Orthorhombic Cs3RbH4Po4 from first principles

This crystal was modelled from RbHPo (Amm2; itself a constructed crystal) by replacing 75% of the Rb by Cs in an ordered pattern.

Method
Our DFT code relaxed the cell in r2SCAN, with our DFT code's soft PAW datasets, plane waves to 600 eV, Gaussian smearing of 0.1 eV. A copy was also relaxed with PBEsol (our DFT code).

Computing times, on virtual CPUs of a shared Intel Xeon server
Method | k-points | One run
r2SCAN (our DFT code) | 5×5×5 | 5.4 min on 2 CPUs
r2SCAN (VASP) | 5×5×5 | not given
PBEsol (our DFT code) | 5×5×5 | 4.1 min on 2 CPUs
TASK (VASP) | 5×5×5 | not given
r2SCAN+SOC (our DFT code) | 5×5×5 | 6.1 min on 6 CPUs
One run is the wall time to compute the 12-atom cell from scratch, at fixed geometry with those k-points, plus any analysis of its bands, orbitals and charges, which differs between methods.

Properties
Property | Method and value
Formation energy (eV/atom) | r2SCAN gives −0.623, PBEsol gives −0.502
Volume per atom (Å³) | r2SCAN gives 36.78, PBEsol gives 34.82

It has no band gap in r2SCAN.

Structure
The crystal is orthorhombic (Imm2). Its primitive cell in fractional coordinates:
a, b, c = 6.275, 9.021, 9.021 Å; α, β, γ = 106.3°, 110.35°, 69.65°
H 0.0564 0.6996 0.6927
H 0.5634 0.1927 0.1996
H 0.9366 0.6996 0.6927
H 0.4436 0.1927 0.1996
Cs 0.995 0.0015 0.9915
Cs 0.505 0.4915 0.5015
Cs 0.25 0.4159 0.9159
Rb 0.75 0.9144 0.4144
Po 0.8739 0.4645 0.2123
Po 0.3734 0.9501 0.6969
Po 0.6261 0.7123 0.9645
Po 0.1266 0.1969 0.4501